Relaxed surfaces of Ba2Ni2Ga (P-3m1)

Miller indices refer to the conventional cell with roughly a = 4.2 Å, c = 8.9 Å. A slab's termination, or an adsorbate's site, needn't be the most stable one. Unless it was free, the lattice is the bulk crystal's, which may come from another functional.

A (0001) slab (4 Ba, 2 Ga and 4 Ni atoms, net moment 0.8 μB), relaxed in r2SCAN+rVV10:
10
Lattice="4.2116 0 0 -2.1058 3.6473 0 0 0 30.1292" pbc="T T F"
Ba 2.106 1.216 7.957
Ni 0 2.432 10.066
Ga 0 0 10.469
Ni 2.106 1.216 10.847
Ba 0 2.432 13.023
Ba 2.106 1.216 17.106
Ni 0 2.432 19.282
Ga 0 0 19.66
Ni 2.106 1.216 20.063
Ba 0 2.432 22.172

A (11-22) slab (12 Ba, 6 Ga and 12 Ni atoms, net moment 1.5 μB), relaxed in r2SCAN+rVV10:
30
Lattice="7.2946 0 0 0 10.1206 0 0 0 27.5073" pbc="T T F"
Ba 0.972 5.823 7.408
Ni 6.002 7.078 9.019
Ga 3.641 7.363 8.986
Ba 6.228 9.74 8.963
Ni 1.278 7.629 9.261
Ba 4.782 4.317 9.669
Ni 2.448 6.151 10.787
Ga 7.293 6.516 10.925
Ni 4.834 6.881 11.111
Ba 2.45 9.045 11.593
Ba 1.164 3.394 11.718
Ni 6.068 5.382 12.668
Ga 3.644 5.688 12.819
Ni 1.227 6.051 12.953
Ba 6.076 8.135 13.688
Ba 4.866 2.467 13.82
Ni 2.42 4.551 14.555
Ga 0.004 4.914 14.688
Ni 4.874 5.22 14.839
Ba 2.483 7.208 15.79
Ba 1.197 1.557 15.914
Ni 6.108 3.721 16.396
Ga 3.649 4.086 16.582
Ni 1.199 4.451 16.721
Ba 6.159 6.285 17.838
Ni 2.37 2.973 18.246
Ba 4.714 0.862 18.544
Ga 0.007 3.239 18.521
Ni 4.94 3.524 18.488
Ba 2.675 4.779 20.1

A (10-18) slab (20 Ba, 10 Ga and 20 Ni atoms, net moment 2 μB), relaxed in r2SCAN+rVV10:
50
Lattice="4.2116 0 0 0 30.5954 0 0 0 29.0999" pbc="T T F"
Ba 0 0.283 7.93
Ba 2.106 27.061 8.94
Ni 2.106 1.557 9.861
Ga 0 2.841 9.958
Ni 2.106 3.94 10.114
Ba 0 23.464 10.138
Ba 0 6.119 10.674
Ni 0 28.64 10.7
Ga 2.106 29.906 10.724
Ni 0 0.534 10.763
Ba 2.106 19.936 11.274
Ni 2.106 25.162 11.822
Ga 0 26.451 11.8
Ni 2.106 27.694 11.778
Ba 0 16.392 12.325
Ba 2.106 2.77 12.592
Ni 0 21.69 12.94
Ni 0 24.254 12.938
Ga 2.106 22.975 12.953
Ba 2.106 12.809 13.403
Ba 0 29.664 13.462
Ni 2.106 18.182 13.999
Ga 0 19.477 14.035
Ni 2.106 20.764 14.067
Ba 0 9.255 14.537
Ba 2.106 26.166 14.563
Ni 0 14.657 15.033
Ga 2.106 15.944 15.065
Ni 0 17.239 15.101
Ba 2.106 5.757 15.638
Ba 0 22.612 15.697
Ga 0 12.446 16.146
Ni 2.106 11.167 16.162
Ni 2.106 13.731 16.16
Ba 0 2.056 16.508
Ba 2.106 19.029 16.775
Ni 0 7.727 17.322
Ga 2.106 8.97 17.3
Ni 0 10.259 17.278
Ba 0 15.485 17.826
Ni 2.106 4.292 18.337
Ga 0 5.515 18.376
Ni 2.106 6.781 18.4
Ba 2.106 29.302 18.426
Ni 0 0.886 18.986
Ba 2.106 11.957 18.962
Ga 2.106 1.985 19.142
Ni 0 3.268 19.239
Ba 0 8.36 20.16
Ba 2.106 4.543 21.17

A (11-21) slab (10 Ba, 5 Ga and 10 Ni atoms, net moment 0.5 μB), relaxed in r2SCAN+rVV10:
25
Lattice="7.2946 0 0 3.6473 9.4405 0 0 0 25.1544" pbc="T T F"
Ba 8.33 6.606 7.276
Ba 2.521 1.384 8.186
Ga 3.638 8.484 8.524
Ni 6.009 8.186 8.599
Ni 8.56 8.772 8.731
Ba 4.82 5.6 9.747
Ni 9.739 7.631 10.506
Ga 7.291 8.005 10.587
Ni 4.842 8.394 10.687
Ba 6.058 1.128 10.864
Ba 8.54 5.048 12.001
Ni 6.069 7.222 12.5
Ga 3.647 7.562 12.577
Ni 8.521 7.902 12.655
Ba 2.402 0.635 13.154
Ba 4.884 4.555 14.29
Ni 9.748 6.729 14.468
Ga 7.298 7.119 14.568
Ni 4.85 7.492 14.649
Ba 6.122 0.083 15.408
Ni 6.029 6.351 16.424
Ga 3.657 6.639 16.631
Ni 8.58 6.937 16.556
Ba 8.421 4.299 16.968
Ba 6.26 8.517 17.878

A (21-34) slab (18 Ba, 9 Ga and 18 Ni atoms, net moment 1.2 μB), relaxed in r2SCAN+rVV10:
45
Lattice="11.1428 0 0 4.7755 10.7283 0 0 0 26.3185" pbc="T T F"
Ba 11.927 5.55 7.584
Ba 14.012 9.583 8.317
Ga 7.192 7.249 8.57
Ni 4.881 7.654 8.572
Ba 7.944 4.057 8.832
Ni 9.478 6.749 8.923
Ba 9.664 9.423 9.411
Ni 11.933 7.185 9.681
Ga 3.162 6.636 9.824
Ni 5.562 5.946 9.975
Ba 3.916 3.335 10.082
Ni 7.926 6.299 10.721
Ga 10.34 5.778 10.882
Ni 12.735 5.28 11.06
Ba 5.695 8.608 11.239
Ba 11.155 2.458 11.369
Ni 3.977 5.611 11.875
Ga 6.358 5.04 12.023
Ni 8.745 4.493 12.191
Ba 12.631 7.908 12.464
Ba 7.152 1.677 12.559
Ni 11.148 4.914 12.973
Ga 2.388 4.351 13.159
Ni 4.77 3.788 13.346
Ba 8.766 7.025 13.76
Ba 3.287 0.795 13.855
Ni 7.174 4.209 14.128
Ga 9.56 3.662 14.295
Ni 11.941 3.091 14.443
Ba 4.763 6.245 14.95
Ba 10.224 0.094 15.079
Ni 3.183 3.422 15.259
Ga 5.578 2.925 15.436
Ni 7.992 2.404 15.597
Ba 12.002 5.367 16.236
Ni 10.357 2.756 16.344
Ga 1.614 2.066 16.495
Ni 3.986 1.517 16.638
Ba 11.03 10.008 16.907
Ni 6.44 1.953 17.395
Ba 7.974 4.645 17.487
Ni 11.037 1.048 17.747
Ga 8.726 1.453 17.748
Ba 6.681 9.848 18.002
Ba 3.992 3.152 18.735

A (12-33) slab (18 Ba, 9 Ga and 18 Ni atoms, net moment 0.9 μB), relaxed in r2SCAN+rVV10:
45
Lattice="10.1206 0 0 0.8763 11.1082 0 0 0 27.2326" pbc="T T F"
Ba 9.725 0.196 7.225
Ni 9.567 7.915 8.176
Ba 7.271 5.821 8.363
Ba 1.28 5.065 8.466
Ga 8.918 3.053 8.853
Ni 8.693 0.829 9.563
Ni 10.07 9.53 9.693
Ba 7.358 9.852 9.909
Ba 2.653 8.56 10.131
Ga 9.603 7.159 10.327
Ni 9.507 4.751 10.599
Ni 10.126 2.36 10.81
Ba 2.806 1.491 11.248
Ga 10.726 11.09 11.406
Ba 7.47 2.575 11.791
Ni 0.96 6.262 11.924
Ni 10.418 8.737 11.962
Ga 0.693 3.923 12.477
Ba 3.934 5.333 12.609
Ni 0.488 1.546 13.073
Ni 2.053 10.211 13.055
Ba 8.535 6.406 13.343
Ga 1.753 7.846 13.616
Ba 5.091 9.285 13.89
Ni 2.141 3.036 14.159
Ni 1.452 5.48 14.178
Ba 9.692 10.359 14.623
Ga 1.936 0.66 14.756
Ni 3.208 6.954 15.27
Ni 2.546 9.429 15.309
Ba 5.279 2.008 15.442
Ga 2.9 4.601 15.826
Ba 9.943 3.092 15.985
Ni 2.624 2.223 16.423
Ni 4.119 10.94 16.633
Ga 4.023 8.532 16.905
Ba 0.853 7.132 17.102
Ba 6.268 5.839 17.324
Ni 3.556 6.161 17.54
Ni 4.057 3.754 17.67
Ga 3.832 1.53 18.379
Ba 2.225 10.626 18.767
Ba 6.355 9.871 18.87
Ni 4.058 7.776 19.056
Ba 3.025 4.387 20.008

A (12-33) slab (26 Ba, 13 Ga and 26 Ni atoms, net moment 3.5 μB), relaxed in r2SCAN+rVV10:
65
Lattice="10.1206 0 0 0.8763 11.1082 0 0 0 32.2623" pbc="T T F"
Ba 0.481 0.085 7.005
Ba 8.854 5.905 7.425
Ni 0.966 7.8 7.949
Ga 9.87 2.985 8.52
Ba 2.425 4.858 8.653
Ni 9.332 0.789 9.225
Ni 10.587 9.465 9.459
Ba 7.893 9.8 9.581
Ga 10.366 7.072 10.01
Ba 3.186 8.59 10.144
Ni 10.129 4.707 10.3
Ni 0.366 2.318 10.738
Ba 7.663 2.763 10.956
Ga 0.912 11.052 11.236
Ba 3.067 1.429 11.435
Ni 10.736 8.696 11.764
Ni 1.282 6.224 11.937
Ga 0.882 3.907 12.437
Ba 8.566 6.525 12.658
Ba 4.004 5.314 12.893
Ni 0.575 1.528 13.016
Ni 2.07 10.192 13.141
Ga 1.716 7.835 13.691
Ba 9.426 10.463 14.095
Ba 4.901 9.229 14.176
Ni 1.378 5.457 14.261
Ni 2.084 3.016 14.351
Ga 1.744 0.653 14.912
Ba 9.466 3.229 15.389
Ba 4.963 2.023 15.462
Ni 2.281 9.394 15.474
Ni 2.946 6.943 15.574
Ga 2.629 4.583 16.131
Ni 2.312 2.222 16.689
Ba 10.415 7.143 16.8
Ni 3.853 10.88 16.789
Ba 5.912 5.937 16.874
Ga 3.514 8.513 17.35
Ni 3.174 6.149 17.911
Ni 3.88 3.709 18.001
Ba 1.233 11.045 18.087
Ba 6.828 9.811 18.168
Ga 3.542 1.331 18.571
Ni 4.064 10.082 19.121
Ni 4.683 7.638 19.246
Ba 1.254 3.852 19.369
Ba 6.813 2.641 19.604
Ga 4.376 5.258 19.826
Ni 3.976 2.942 20.325
Ni 4.642 0.47 20.498
Ba 2.191 7.736 20.828
Ga 5.222 9.222 21.027
Ba 7.715 6.403 21.307
Ni 4.892 6.848 21.524
Ni 5.249 4.459 21.962
Ba 2.072 0.576 22.119
Ga 5.012 2.093 22.253
Ba 8.361 10.474 22.681
Ni 5.668 10.81 22.803
Ni 6.047 8.376 23.038
Ba 2.833 4.307 23.609
Ga 5.509 6.181 23.742
Ni 4.292 1.366 24.314
Ba 6.525 3.26 24.837
Ba 4.777 9.081 25.257

A (10-15) slab (14 Ba, 7 Ga and 14 Ni atoms, net moment 0.7 μB), relaxed in r2SCAN+rVV10 with the first 18 atoms held:
35
Lattice="4.2116 0 0 2.1058 20.427 0 0 0 29.6881" pbc="T T F"
Ni 4.212 19.313 12.162
Ga 2.106 18.061 12.379
Ni 4.212 16.808 12.597
Ba 4.212 11.479 12.83
Ba 4.212 0.959 13.572
Ni 2.106 16.056 13.805
Ga 4.212 14.804 14.022
Ni 2.106 13.552 14.24
Ba 2.106 8.222 14.473
Ba 4.212 18.13 15.215
Ni 4.212 12.8 15.448
Ga 2.106 11.548 15.666
Ni 4.212 10.296 15.883
Ba 4.212 4.966 16.116
Ba 2.106 14.874 16.859
Ni 2.106 9.544 17.091
Ga 4.212 8.292 17.309
Ni 2.106 7.04 17.526
Ba 4.212 1.918 7.939
Ba 4.212 18.294 9.407
Ni 2.106 2.883 9.812
Ni 4.212 2.168 10.709
Ga 2.106 0.845 10.852
Ni 2.106 20.067 10.972
Ba 2.106 14.873 11.154
Ba 2.106 4.714 11.664
Ba 2.106 1.29 17.829
Ba 4.212 11.513 18.504
Ni 4.212 6.343 18.753
Ga 2.106 5.054 18.909
Ni 4.212 3.887 19.024
Ni 2.106 3 20.135
Ba 2.106 8.158 20.231
Ga 4.212 1.85 20.285
Ba 4.212 4.601 21.835

A (01-15) slab (14 Ba, 7 Ga and 14 Ni atoms, net moment 1.8 μB), relaxed in r2SCAN+rVV10 with the first 20 atoms held:
35
Lattice="4.2116 0 0 -2.1058 20.427 0 0 0 30.7836" pbc="T T F"
Ni 0 4.175 12.162
Ba 0 12.009 12.83
Ga 0 6.512 12.927
Ba 0 1.016 13.025
Ni 0 8.85 13.692
Ni 2.106 7.431 13.805
Ba 2.106 15.265 14.473
Ga 2.106 9.769 14.57
Ba 2.106 4.272 14.668
Ni 2.106 12.106 15.335
Ni 0 10.687 15.448
Ba 0 18.521 16.116
Ga 0 13.025 16.213
Ba 0 7.528 16.311
Ni 0 15.362 16.979
Ni 2.106 13.944 17.091
Ba 0 1.35 17.759
Ga 2.106 16.281 17.857
Ba 2.106 10.785 17.954
Ni 2.106 18.619 18.622
Ba 2.106 1.65 7.877
Ba 0 5.307 9.427
Ga 0 0.116 9.892
Ni 0 2.456 10.401
Ni 2.106 1.013 10.566
Ba 2.106 8.653 11.185
Ga 2.106 3.3 11.281
Ni 2.106 5.607 12.045
Ni 0 17.113 18.784
Ga 0 19.368 19.514
Ba 0 14.129 19.617
Ni 2.106 1.191 19.968
Ni 2.106 20.421 20.339
Ba 2.106 17.484 21.38
Ba 2.106 0.938 22.532

A (10-16) slab (16 Ba, 8 Ga and 16 Ni atoms, net moment 1.6 μB), relaxed in r2SCAN+rVV10 with the first 23 atoms held:
40
Lattice="4.2116 0 0 0 23.7402 0 0 0 29.9514" pbc="T T F"
Ba 2.106 13.986 12.142
Ga 0 20.583 12.148
Ba 2.106 3.44 12.154
Ni 2.106 19.319 12.278
Ni 0 18.485 13.432
Ba 0 0.078 13.568
Ba 0 10.624 13.555
Ga 2.106 17.221 13.562
Ni 0 15.957 13.692
Ni 2.106 15.123 14.845
Ba 2.106 7.262 14.969
Ga 0 13.859 14.976
Ba 2.106 20.456 14.982
Ni 2.106 12.595 15.106
Ni 0 11.761 16.259
Ba 0 3.9 16.383
Ga 2.106 10.497 16.39
Ba 0 17.094 16.396
Ni 0 9.233 16.52
Ni 2.106 8.399 17.673
Ba 2.106 0.537 17.797
Ga 0 7.135 17.803
Ba 2.106 13.732 17.81
Ba 0 1.259 7.954
Ba 2.106 20.934 9.194
Ni 2.106 2.113 9.829
Ba 0 17.469 10.717
Ga 2.106 0.051 10.831
Ni 0 1.351 10.773
Ni 0 22.607 10.846
Ni 2.106 21.761 12.053
Ni 2.106 5.916 17.952
Ni 0 2.688 19.24
Ga 2.106 3.858 19.223
Ni 0 5.141 19.156
Ba 0 10.278 19.201
Ga 0 0.607 20.41
Ni 2.106 1.751 20.377
Ba 2.106 6.872 20.717
Ba 0 3.242 22.136

A (11-20) slab (10 Ba, 5 Ga and 10 Ni atoms, net moment 0.7 μB), relaxed in r2SCAN+rVV10:
25
Lattice="7.2946 0 0 0 9.2027 0 0 0 24.2231" pbc="T T F"
Ba 2.554 2.171 7.13
Ba 4.741 7.032 7.13
Ga 0 0 7.971
Ni 4.913 0.277 8.084
Ni 2.382 8.926 8.084
Ba 6.025 2.566 9.765
Ba 1.269 6.637 9.765
Ga 3.647 0 10.074
Ni 1.198 0.385 10.081
Ni 6.097 8.818 10.081
Ga 0 0 12.112
Ni 4.869 0.359 12.112
Ba 2.35 2.566 12.112
Ba 4.945 6.637 12.112
Ni 2.426 8.843 12.112
Ga 3.647 0 14.149
Ni 1.198 0.385 14.142
Ni 6.097 8.818 14.142
Ba 6.025 2.566 14.458
Ba 1.269 6.637 14.458
Ni 4.913 0.277 16.139
Ni 2.382 8.926 16.139
Ga 0 0 16.252
Ba 2.554 2.171 17.094
Ba 4.741 7.032 17.094
